Relaxed structures from a DFT study of CH2CH adsorbed on Rh(111) precovered with 4.0 C per nm²

They can include metastable forms and reference structures, such as a clean host or a free molecule. Learned potentials proposed many of the starting structures, and made any amorphous part.

A slab (C6H3Rh64), relaxed in rev-vdW-DF2 with the first 32 atoms held:
73
Lattice="10.7803 0 0 -5.3901 9.336 0 0 0 22.5" pbc="T T F"
Rh 0 1.556 6
Rh 2.695 1.556 6
Rh 5.39 1.556 6
Rh 8.085 1.556 6
Rh -1.347 3.89 6
Rh 1.347 3.89 6
Rh 4.043 3.89 6
Rh 6.738 3.89 6
Rh -2.695 6.224 6
Rh 0 6.224 6
Rh 2.695 6.224 6
Rh 5.39 6.224 6
Rh -4.043 8.558 6
Rh -1.348 8.558 6
Rh 1.348 8.558 6
Rh 4.043 8.558 6
Rh 1.347 0.778 8.2
Rh 4.043 0.778 8.2
Rh 6.738 0.778 8.2
Rh 9.433 0.778 8.2
Rh 0 3.112 8.2
Rh 2.695 3.112 8.2
Rh 5.39 3.112 8.2
Rh 8.085 3.112 8.2
Rh -1.347 5.446 8.2
Rh 1.347 5.446 8.2
Rh 4.043 5.446 8.2
Rh 6.738 5.446 8.2
Rh -2.695 7.78 8.2
Rh 0 7.78 8.2
Rh 2.695 7.78 8.2
Rh 5.39 7.78 8.2
Rh 2.691 0.006 10.35
Rh -1.349 2.337 10.343
Rh 0.003 0.001 10.382
Rh 5.387 0.002 10.364
Rh 1.332 2.342 10.384
Rh 4.033 2.333 10.368
Rh 6.737 2.34 10.367
Rh 0.008 4.663 10.384
Rh 2.694 4.68 10.376
Rh 5.377 4.676 10.367
Rh 8.083 4.664 10.365
Rh -4.036 7.01 10.379
Rh -1.359 7.002 10.363
Rh 1.345 6.996 10.38
Rh 4.036 7 10.352
Rh 2.698 9.326 10.373
Rh -2.672 6.187 12.542
Rh 1.311 8.608 12.543
Rh 8.044 1.516 12.599
Rh 0.02 1.552 12.591
Rh 2.673 1.616 12.605
Rh 1.39 3.897 12.626
Rh -1.358 3.962 12.596
Rh 5.44 6.219 12.601
Rh -4.055 8.533 12.603
Rh -1.271 8.514 12.604
Rh 4.027 8.589 12.601
Rh 5.411 1.526 12.656
Rh 4.014 3.881 12.66
Rh 6.756 3.94 12.656
Rh 0 6.235 12.669
Rh 2.622 6.209 12.705
C 2.724 0.007 13.584
C 9.412 2.347 13.592
C 4.111 7.033 13.633
C 5.4 3.117 13.691
C 1.225 5.918 14.241
C 1.308 4.513 14.63
H 1.279 6.737 14.977
H 0.402 4.066 15.067
H 2.217 4.22 15.177

A slab (C6H3Rh64), relaxed in rev-vdW-DF2 with the first 32 atoms held:
73
Lattice="10.7803 0 0 -5.3901 9.336 0 0 0 22.5" pbc="T T F"
Rh 0 1.556 6
Rh 2.695 1.556 6
Rh 5.39 1.556 6
Rh 8.085 1.556 6
Rh -1.347 3.89 6
Rh 1.347 3.89 6
Rh 4.043 3.89 6
Rh 6.738 3.89 6
Rh -2.695 6.224 6
Rh 0 6.224 6
Rh 2.695 6.224 6
Rh 5.39 6.224 6
Rh -4.043 8.558 6
Rh -1.348 8.558 6
Rh 1.348 8.558 6
Rh 4.043 8.558 6
Rh 1.347 0.778 8.2
Rh 4.043 0.778 8.2
Rh 6.738 0.778 8.2
Rh 9.433 0.778 8.2
Rh 0 3.112 8.2
Rh 2.695 3.112 8.2
Rh 5.39 3.112 8.2
Rh 8.085 3.112 8.2
Rh -1.347 5.446 8.2
Rh 1.347 5.446 8.2
Rh 4.043 5.446 8.2
Rh 6.738 5.446 8.2
Rh -2.695 7.78 8.2
Rh 0 7.78 8.2
Rh 2.695 7.78 8.2
Rh 5.39 7.78 8.2
Rh -1.347 2.34 10.347
Rh 4.034 2.34 10.346
Rh -0.001 0 10.369
Rh 2.701 0.002 10.37
Rh 1.344 2.357 10.395
Rh 6.733 2.35 10.378
Rh -2.686 4.668 10.369
Rh 0.001 4.672 10.386
Rh 2.696 4.675 10.385
Rh 5.383 4.667 10.37
Rh -4.045 7.014 10.382
Rh -1.348 7.003 10.355
Rh 1.345 7.002 10.401
Rh 4.035 7.002 10.355
Rh 0.001 9.33 10.365
Rh 2.7 9.332 10.365
Rh 6.734 3.925 12.529
Rh -4.046 8.592 12.534
Rh 1.342 8.62 12.53
Rh 0.042 1.524 12.607
Rh 2.641 1.523 12.613
Rh 5.435 1.528 12.611
Rh 8.023 1.528 12.611
Rh -1.365 3.925 12.597
Rh 1.346 3.903 12.603
Rh 4.056 3.922 12.6
Rh -2.748 6.196 12.618
Rh 5.427 6.194 12.618
Rh -1.347 8.598 12.606
Rh 4.037 8.597 12.603
Rh 0.037 6.213 12.733
Rh 2.641 6.213 12.727
C 4.04 2.333 13.607
C 9.422 2.333 13.601
C -1.449 7.061 13.658
C 4.127 7.06 13.656
C 1.339 5.852 14.283
C 1.341 4.437 14.628
H 1.344 6.645 15.047
H 0.429 4.051 15.108
H 2.256 4.056 15.108

A slab (C6H3Rh64), relaxed in rev-vdW-DF2 with the first 32 atoms held:
73
Lattice="10.7803 0 0 -5.3901 9.336 0 0 0 22.5" pbc="T T F"
Rh 0 1.556 6
Rh 2.695 1.556 6
Rh 5.39 1.556 6
Rh 8.085 1.556 6
Rh -1.347 3.89 6
Rh 1.347 3.89 6
Rh 4.043 3.89 6
Rh 6.738 3.89 6
Rh -2.695 6.224 6
Rh 0 6.224 6
Rh 2.695 6.224 6
Rh 5.39 6.224 6
Rh -4.043 8.558 6
Rh -1.348 8.558 6
Rh 1.348 8.558 6
Rh 4.043 8.558 6
Rh 1.347 0.778 8.2
Rh 4.043 0.778 8.2
Rh 6.738 0.778 8.2
Rh 9.433 0.778 8.2
Rh 0 3.112 8.2
Rh 2.695 3.112 8.2
Rh 5.39 3.112 8.2
Rh 8.085 3.112 8.2
Rh -1.347 5.446 8.2
Rh 1.347 5.446 8.2
Rh 4.043 5.446 8.2
Rh 6.738 5.446 8.2
Rh -2.695 7.78 8.2
Rh 0 7.78 8.2
Rh 2.695 7.78 8.2
Rh 5.39 7.78 8.2
Rh 4.038 2.34 10.348
Rh 8.085 4.665 10.349
Rh 2.695 0.005 10.375
Rh 5.384 0.009 10.369
Rh 10.767 0.004 10.364
Rh 1.357 2.333 10.373
Rh 6.74 2.335 10.374
Rh 9.431 2.32 10.389
Rh -0.007 4.672 10.378
Rh 2.678 4.67 10.375
Rh 5.394 4.671 10.371
Rh -1.347 6.991 10.368
Rh 1.359 7 10.375
Rh 4.046 7.016 10.383
Rh 6.724 7 10.378
Rh 2.698 9.333 10.355
Rh 5.341 6.222 12.534
Rh -1.362 8.512 12.542
Rh 2.66 1.541 12.601
Rh 5.409 1.533 12.596
Rh 0.032 1.649 12.615
Rh 8.066 1.598 12.605
Rh -1.304 3.88 12.621
Rh 1.32 3.944 12.646
Rh 6.694 3.886 12.6
Rh 4.052 3.962 12.605
Rh -2.701 6.284 12.603
Rh -0.006 6.26 12.614
Rh -3.976 8.528 12.602
Rh 1.247 8.518 12.583
Rh 2.687 6.172 12.656
Rh 4.031 8.529 12.725
C 7.917 0.038 13.631
C 0.13 0.067 13.63
C 4.04 2.354 13.595
C 8.069 4.674 13.61
C 1.735 5.216 14.2
C 0.565 5.987 14.609
H 2.413 4.737 14.929
H -0.234 5.429 15.123
H 0.764 6.957 15.091

A slab (C6H3Rh64), relaxed in rev-vdW-DF2 with the first 32 atoms held:
73
Lattice="10.7803 0 0 -5.3901 9.336 0 0 0 22.5" pbc="T T F"
Rh 0 1.556 6
Rh 2.695 1.556 6
Rh 5.39 1.556 6
Rh 8.085 1.556 6
Rh -1.347 3.89 6
Rh 1.347 3.89 6
Rh 4.043 3.89 6
Rh 6.738 3.89 6
Rh -2.695 6.224 6
Rh 0 6.224 6
Rh 2.695 6.224 6
Rh 5.39 6.224 6
Rh -4.043 8.558 6
Rh -1.348 8.558 6
Rh 1.348 8.558 6
Rh 4.043 8.558 6
Rh 1.347 0.778 8.2
Rh 4.043 0.778 8.2
Rh 6.738 0.778 8.2
Rh 9.433 0.778 8.2
Rh 0 3.112 8.2
Rh 2.695 3.112 8.2
Rh 5.39 3.112 8.2
Rh 8.085 3.112 8.2
Rh -1.347 5.446 8.2
Rh 1.347 5.446 8.2
Rh 4.043 5.446 8.2
Rh 6.738 5.446 8.2
Rh -2.695 7.78 8.2
Rh 0 7.78 8.2
Rh 2.695 7.78 8.2
Rh 5.39 7.78 8.2
Rh 2.69 4.672 10.346
Rh -1.353 6.997 10.349
Rh 8.09 0.004 10.356
Rh 10.763 0.004 10.373
Rh 1.347 2.342 10.37
Rh 4.035 2.331 10.365
Rh 6.747 2.332 10.386
Rh 9.426 2.33 10.36
Rh -2.699 4.676 10.391
Rh -0.005 4.669 10.38
Rh 5.388 4.678 10.368
Rh -4.043 7.004 10.381
Rh 1.348 6.997 10.384
Rh 4.037 6.996 10.366
Rh -2.71 9.317 10.377
Rh 0.002 9.33 10.37
Rh 2.709 1.523 12.542
Rh 5.356 1.579 12.544
Rh 6.711 3.885 12.527
Rh 0.091 1.537 12.606
Rh 4.121 3.844 12.604
Rh 1.335 3.865 12.611
Rh -1.353 3.96 12.598
Rh 0.008 6.217 12.605
Rh 2.719 6.247 12.602
Rh 5.427 6.233 12.637
Rh 1.293 8.532 12.591
Rh 4.096 8.504 12.594
Rh -4.069 8.6 12.649
Rh -1.356 8.638 12.608
Rh 8.063 1.576 12.728
Rh -2.758 6.217 12.751
C -1.211 2.428 13.627
C 2.734 4.648 13.602
C 2.682 9.189 13.627
C -1.263 7.08 13.659
C 6.608 6.504 14.248
C -4.182 7.914 14.629
H 6.567 5.691 14.994
H -3.276 8.287 15.134
H 5.678 8.267 15.121
